Relaxed structures: Pnma YAlO3(100) on P21/m Zn3Mo2O9(001)

3 cells of YAlO3(100) on 2 of Zn3Mo2O9(001), with [010] along [010]; the film is strained by −0.4% and −3.6% in the plane and +1.9% along its normal. The learned potential PET-MAD placed the film on the substrate, for up to three pairs of terminations. DFT then relaxed up to 6 Å on each side of the interface, with the rest of the substrate held and the rest of the film rigid, and the same atoms of each slab alone.

The interface (Al42Mo24O234Y42Zn36), relaxed in r2SCAN+rVV10:
378
Lattice="7.0909 0 0 0 15.4428 0 0 0 53.76" pbc="T T F"
O 5.319 0.203 6.615
O 5.319 7.924 6.615
O 0.253 2.396 6.968
O 3.292 2.394 6.961
O 3.792 5.528 6.966
O 6.844 5.529 6.969
O 0.253 10.117 6.968
O 3.292 10.116 6.961
O 3.792 13.249 6.966
O 6.844 13.25 6.969
Zn 5.316 2.044 7.147
Zn 5.316 9.766 7.147
O 1.771 7.71 7.195
O 1.771 15.431 7.195
Zn 1.771 5.798 7.308
Zn 1.771 13.52 7.308
Mo 5.317 6.35 7.41
Mo 5.317 14.071 7.41
Mo 1.773 1.704 7.602
Mo 1.773 9.425 7.602
O 5.31 2.271 9.039
O 5.31 9.992 9.039
O 1.778 5.024 9.066
O 1.778 12.745 9.066
O 5.315 6.626 9.151
O 5.315 14.347 9.151
O 1.776 1.819 9.362
O 1.776 9.54 9.362
Mo 5.319 2.496 10.768
Mo 1.774 5.426 10.778
Mo 5.319 10.218 10.768
Mo 1.774 13.148 10.778
Zn 5.318 6.159 11.046
Zn 5.318 13.88 11.046
O 5.325 4.222 11.066
O 5.325 11.943 11.066
O 0.344 6.393 11.191
O 3.205 6.393 11.193
O 0.344 14.114 11.191
O 3.205 14.114 11.193
Zn 1.773 1.985 11.31
Zn 1.773 9.707 11.31
O 3.878 1.727 11.463
O 6.761 1.722 11.455
O 3.878 9.448 11.463
O 6.761 9.443 11.455
O 1.773 3.917 11.678
O 1.773 11.638 11.678
O 5.318 7.024 12.81
O 5.318 14.746 12.81
Zn 0 0.067 12.856
Zn 3.545 0.067 12.856
O 1.773 0.83 12.902
Zn 0 7.788 12.856
Zn 3.545 7.788 12.856
O 1.773 8.552 12.902
O 5.318 3.938 14.034
O 5.318 11.659 14.034
O 0.341 6.18 14.337
O 3.205 6.18 14.337
O 0.341 13.901 14.337
O 3.205 13.901 14.337
Zn 5.318 5.861 14.377
Zn 5.318 13.582 14.377
O 3.886 1.468 14.503
O 6.751 1.468 14.503
O 3.886 9.19 14.503
O 6.751 9.19 14.503
Zn 1.773 1.767 14.612
Zn 1.773 9.488 14.612
O 1.773 3.695 14.786
O 1.773 11.416 14.786
Mo 5.318 2.427 14.943
Mo 5.318 10.148 14.943
Mo 1.773 5.428 15.08
Mo 1.773 13.15 15.08
O 5.318 5.999 16.313
O 5.318 13.72 16.313
O 1.773 1.165 16.47
O 1.773 8.886 16.47
O 5.318 2.796 16.661
O 5.318 10.517 16.661
O 1.773 5.683 16.817
O 1.773 13.404 16.817
Mo 5.318 6.253 18.051
Mo 5.318 13.975 18.051
Mo 1.773 1.534 18.188
Mo 1.773 9.255 18.188
O 5.318 0.266 18.345
O 5.318 7.987 18.345
Zn 5.318 2.194 18.518
Zn 5.318 9.915 18.518
O 0.34 2.492 18.628
O 3.205 2.492 18.628
O 0.34 10.214 18.628
O 3.205 10.214 18.628
O 3.886 5.502 18.793
O 6.75 5.502 18.793
Zn 1.773 5.821 18.753
O 3.886 13.223 18.793
O 6.75 13.223 18.793
Zn 1.773 13.543 18.753
O 1.773 0.023 19.096
O 1.773 7.744 19.096
O 5.318 3.13 20.228
O 5.318 10.852 20.228
Zn 0 3.894 20.275
Zn 3.545 3.894 20.275
O 1.773 4.658 20.321
Zn 0 11.615 20.275
Zn 3.545 11.615 20.275
O 1.773 12.379 20.321
O 5.318 0.044 21.453
O 5.318 7.765 21.453
Zn 5.318 1.967 21.796
O 0.341 2.286 21.756
O 3.205 2.286 21.756
Zn 5.318 9.688 21.796
O 0.341 10.008 21.756
O 3.205 10.008 21.756
O 3.886 5.296 21.921
O 6.751 5.296 21.921
O 3.886 13.017 21.921
O 6.751 13.017 21.921
Zn 1.773 5.594 22.031
Zn 1.773 13.316 22.031
O 1.773 7.522 22.204
O 1.773 15.243 22.204
Mo 5.318 6.254 22.361
Mo 5.318 13.976 22.361
Mo 1.773 1.534 22.498
Mo 1.773 9.256 22.498
O 5.317 10.419 23.639
O 5.32 1.887 23.802
O 1.773 4.912 23.919
O 5.319 6.723 24.039
O 1.774 12.698 23.953
O 5.317 14.372 24.043
O 1.773 1.765 24.227
O 1.774 9.582 24.224
O 5.319 4.197 25.369
Mo 5.32 10.523 25.383
Mo 5.319 2.434 25.474
Mo 1.774 5.504 25.582
Mo 1.773 13.219 25.625
Zn 5.319 6.021 25.932
O 0.341 6.491 25.859
O 3.207 6.493 25.856
O 5.328 12.188 25.941
Zn 5.321 14.091 25.924
O 3.868 9.735 26.035
O 6.769 9.726 26.031
O 0.39 14.244 25.997
O 3.161 14.235 26.003
Zn 1.774 2.318 26.072
Zn 1.773 9.911 26.169
O 3.722 2.188 26.263
O 6.916 2.189 26.266
O 5.319 0.34 26.708
O 1.776 4.171 26.773
O 1.768 11.84 26.787
Zn 3.697 8.141 27.292
Zn 6.943 8.137 27.293
Zn 0.025 0.343 27.41
Zn 3.523 0.341 27.41
O 5.319 7.224 27.409
O 1.774 8.411 27.451
O 1.775 1.228 27.821
O 3.671 14.446 28.965
O 6.97 14.446 28.964
O 3.738 4.024 29.055
O 6.904 4.024 29.056
O 3.786 9.186 29.084
O 6.855 9.186 29.084
Y 1.776 3.148 29.151
Y 1.775 13.358 29.525
Y 1.775 8.343 29.69
O 5.321 11.363 29.655
O 5.321 0.907 29.826
O 1.776 5.489 29.891
O 1.775 10.646 29.897
O 5.321 6.01 29.955
Al 3.608 5.481 30.091
Al 7.034 5.481 30.091
Al 3.676 10.711 30.057
Al 6.966 10.71 30.056
Al 3.581 0.405 30.212
Al 7.061 0.405 30.212
Y 5.321 3.085 30.208
Y 5.321 13.473 30.247
Y 5.321 8.134 30.279
O 1.776 15.427 30.299
O 0.345 2.005 31.035
O 3.206 2.005 31.035
O 0.284 12.369 30.986
O 3.266 12.369 30.986
O 0.299 7.178 31.084
O 3.252 7.178 31.084
O 3.83 9.815 31.638
O 6.812 9.815 31.638
O 3.795 4.627 31.689
O 6.848 4.627 31.689
O 3.912 14.891 31.701
O 6.73 14.891 31.7
Y 1.776 10.947 32.322
Y 1.776 0.578 32.448
Y 1.776 5.731 32.356
O 5.321 2.659 32.541
O 5.321 7.834 32.594
O 5.321 12.879 32.553
Al 0.016 3.077 32.669
Al 3.536 3.077 32.669
Al 0.008 8.236 32.705
Al 3.543 8.236 32.705
Al 3.572 13.371 32.715
Al 7.069 13.371 32.714
O 1.776 8.711 32.797
O 1.776 13.765 32.825
O 1.776 3.493 32.864
Y 5.321 0.499 33.093
Y 5.321 5.599 33.055
Y 5.321 10.717 33.092
O 0.291 1.561 33.826
O 3.26 1.561 33.825
O 0.324 6.725 33.82
O 3.227 6.724 33.82
O 0.311 11.848 33.807
O 3.24 11.848 33.807
O 3.865 4.133 34.327
O 6.778 4.133 34.327
O 3.856 9.281 34.327
O 6.787 9.281 34.327
O 3.855 14.418 34.328
O 6.787 14.419 34.328
Y 1.774 3.029 35.109
Y 1.774 8.177 35.109
Y 1.774 13.324 35.109
O 5.321 0.948 35.307
O 5.321 6.095 35.307
O 5.321 11.243 35.307
Al 0.003 0.513 35.429
Al 3.548 0.513 35.428
Al 0.003 5.66 35.429
Al 3.548 5.66 35.428
Al 0.003 10.808 35.429
Al 3.548 10.808 35.428
O 1.776 0.078 35.55
O 1.776 5.225 35.55
O 1.776 10.373 35.55
Y 5.322 3.143 35.746
Y 5.322 8.291 35.746
Y 5.322 13.438 35.746
O 0.314 2.036 36.539
O 3.239 2.033 36.538
O 0.314 7.183 36.539
O 3.239 7.18 36.538
O 0.314 12.331 36.539
O 3.239 12.328 36.538
O 3.86 4.609 37.021
O 6.783 4.607 37.021
O 3.86 9.757 37.021
O 6.783 9.754 37.021
O 3.86 14.905 37.021
O 6.783 14.902 37.021
Y 1.777 0.571 37.816
Y 1.777 5.719 37.816
Y 1.777 10.866 37.816
O 5.321 2.652 38.011
O 5.321 7.8 38.011
O 5.321 12.948 38.011
Al 0.003 3.087 38.132
Al 3.549 3.088 38.132
Al 0.003 8.234 38.132
Al 3.549 8.235 38.132
Al 0.003 13.382 38.132
Al 3.549 13.383 38.132
O 1.776 3.522 38.253
O 1.776 8.67 38.253
O 1.776 13.817 38.253
Y 5.32 0.455 38.451
Y 5.32 5.602 38.451
Y 5.32 10.75 38.451
O 0.314 1.567 39.246
O 3.237 1.565 39.243
O 0.314 6.715 39.246
O 3.237 6.713 39.243
O 0.314 11.863 39.246
O 3.237 11.86 39.243
O 3.859 4.139 39.725
O 6.782 4.138 39.725
O 3.859 9.287 39.725
O 6.782 9.286 39.725
O 3.859 14.435 39.725
O 6.782 14.433 39.725
Y 1.774 3.029 40.518
Y 1.774 8.177 40.518
Y 1.774 13.324 40.518
O 5.321 0.948 40.716
O 5.321 6.095 40.716
O 5.321 11.243 40.716
Al 0.003 0.513 40.838
Al 3.548 0.513 40.837
Al 0.003 5.66 40.838
Al 3.548 5.66 40.837
Al 0.003 10.808 40.838
Al 3.548 10.808 40.837
O 1.776 0.078 40.958
O 1.776 5.225 40.958
O 1.776 10.373 40.958
Y 5.322 3.143 41.154
Y 5.322 8.291 41.154
Y 5.322 13.438 41.154
O 0.314 2.036 41.948
O 3.239 2.033 41.947
O 0.314 7.183 41.948
O 3.239 7.18 41.947
O 0.314 12.331 41.948
O 3.239 12.328 41.947
O 3.863 4.601 42.424
O 6.779 4.602 42.424
O 3.863 9.749 42.424
O 6.779 9.75 42.424
O 3.863 14.897 42.424
O 6.779 14.897 42.424
Y 1.776 0.562 43.198
Y 1.776 5.71 43.198
Y 1.776 10.858 43.198
O 5.322 2.659 43.458
O 5.322 7.807 43.458
O 5.322 12.955 43.458
Al 0.014 3.093 43.559
Al 3.538 3.093 43.559
Al 0.014 8.24 43.559
Al 3.538 8.24 43.559
Al 0.014 13.388 43.559
Al 3.538 13.388 43.559
O 1.776 3.524 43.675
O 1.776 8.671 43.675
O 1.776 13.819 43.675
Y 5.321 0.402 43.894
Y 5.321 5.549 43.894
Y 5.321 10.697 43.894
O 0.293 1.547 44.6
O 3.259 1.547 44.6
O 0.293 6.695 44.6
O 3.259 6.695 44.6
O 0.293 11.843 44.6
O 3.259 11.843 44.6
O 3.835 4.175 45.163
O 6.807 4.174 45.162
O 3.835 9.323 45.163
O 6.807 9.322 45.162
O 3.835 14.47 45.163
O 6.807 14.47 45.162
Y 1.776 3.094 46.028
Y 1.776 8.242 46.028
Y 1.776 13.389 46.028
Al 0.091 0.662 46.187
Al 3.461 0.662 46.187
Al 0.091 5.81 46.187
Al 3.461 5.81 46.187
Al 0.091 10.958 46.187
Al 3.461 10.958 46.187
O 5.322 0.694 46.332
O 5.322 5.842 46.332
O 5.322 10.989 46.332
O 1.777 0.082 46.525
O 1.777 5.229 46.525
O 1.777 10.377 46.525
Y 5.321 3.018 46.561
Y 5.321 8.165 46.561
Y 5.321 13.313 46.561
O 0.137 2.2 47.174
O 3.413 2.2 47.177
O 0.137 7.347 47.174
O 3.413 7.347 47.177
O 0.137 12.495 47.174
O 3.413 12.495 47.177
